Relaxed crystal structures

NiGa2O4 (P4122), relaxed in r2SCAN:
{"group": "P4_122", "cell": {"a": 5.853, "c": 8.255}, "sites": [["Ni", "4a", 0, 0.2434, 0], ["Ga", "4b", 0.5, 0.2416, 0], ["Ga", "4c", 0.2535, 0.2535, 0.375], ["O", "8d", 0.9896, 0.258, 0.249], ["O", "8d", 0.5146, 0.2581, 0.2404]]}

NiGa2O4 (Imma), relaxed in r2SCAN:
{"group": "Imma", "cell": {"a": 5.792, "b": 5.915, "c": 8.256}, "sites": [["Ni", "4d", 0.25, 0.25, 0.75], ["Ga", "4b", 0, 0, 0.5], ["Ga", "4e", 0, 0.25, 0.1326], ["O", "8h", 0, 0.9923, 0.2627], ["O", "8i", 0.2648, 0.25, 0.9989]]}

NiFe2O4 (Imma), relaxed in r2SCAN:
{"group": "Imma", "cell": {"a": 5.882, "b": 5.883, "c": 8.269}, "sites": [["Ni", "4d", 0.25, 0.25, 0.75], ["Fe", "4b", 0, 0, 0.5], ["Fe", "4e", 0, 0.25, 0.1277], ["O", "8h", 0, 0.9906, 0.2585], ["O", "8i", 0.2634, 0.25, 0.9979]]}

NiFe2O4 (P4122), relaxed in r2SCAN:
{"group": "P4_122", "cell": {"a": 5.87, "c": 8.304}, "sites": [["Ni", "4a", 0, 0.2501, 0], ["Fe", "4b", 0.5, 0.2423, 0], ["Fe", "4c", 0.2494, 0.2494, 0.375], ["O", "8d", 0.988, 0.2534, 0.2465], ["O", "8d", 0.5099, 0.2549, 0.2423]]}

NiFe2O4 (I-42d), relaxed in r2SCAN:
{"group": "I-42d", "cell": {"a": 8.304, "c": 16.597}, "sites": [["Ni", "16e", 0.1251, 0.1252, 0.3124], ["Fe", "16e", 0.1295, 0.8756, 0.1895], ["Fe", "4a", 0, 0, 0], ["Fe", "4b", 0, 0, 0.5], ["Fe", "8d", 0.2506, 0.25, 0.125], ["O", "16e", 0.1271, 0.8672, 0.0659], ["O", "16e", 0.133, 0.8712, 0.5648], ["O", "16e", 0.3787, 0.3791, 0.1913], ["O", "16e", 0.1174, 0.1174, 0.1886]]}

NiFe2O4 (Imma), relaxed in r2SCAN:
{"group": "Imma", "cell": {"a": 5.865, "b": 11.881, "c": 8.291}, "sites": [["Ni", "8g", 0.25, 0.1276, 0.25], ["Fe", "4a", 0, 0, 0], ["Fe", "4e", 0, 0.25, 0.9813], ["Fe", "8h", 0, 0.1174, 0.6245], ["O", "4e", 0, 0.25, 0.2239], ["O", "4e", 0, 0.25, 0.7515], ["O", "8h", 0, 0.0079, 0.2409], ["O", "16j", 0.2359, 0.1239, 0.0007]]}
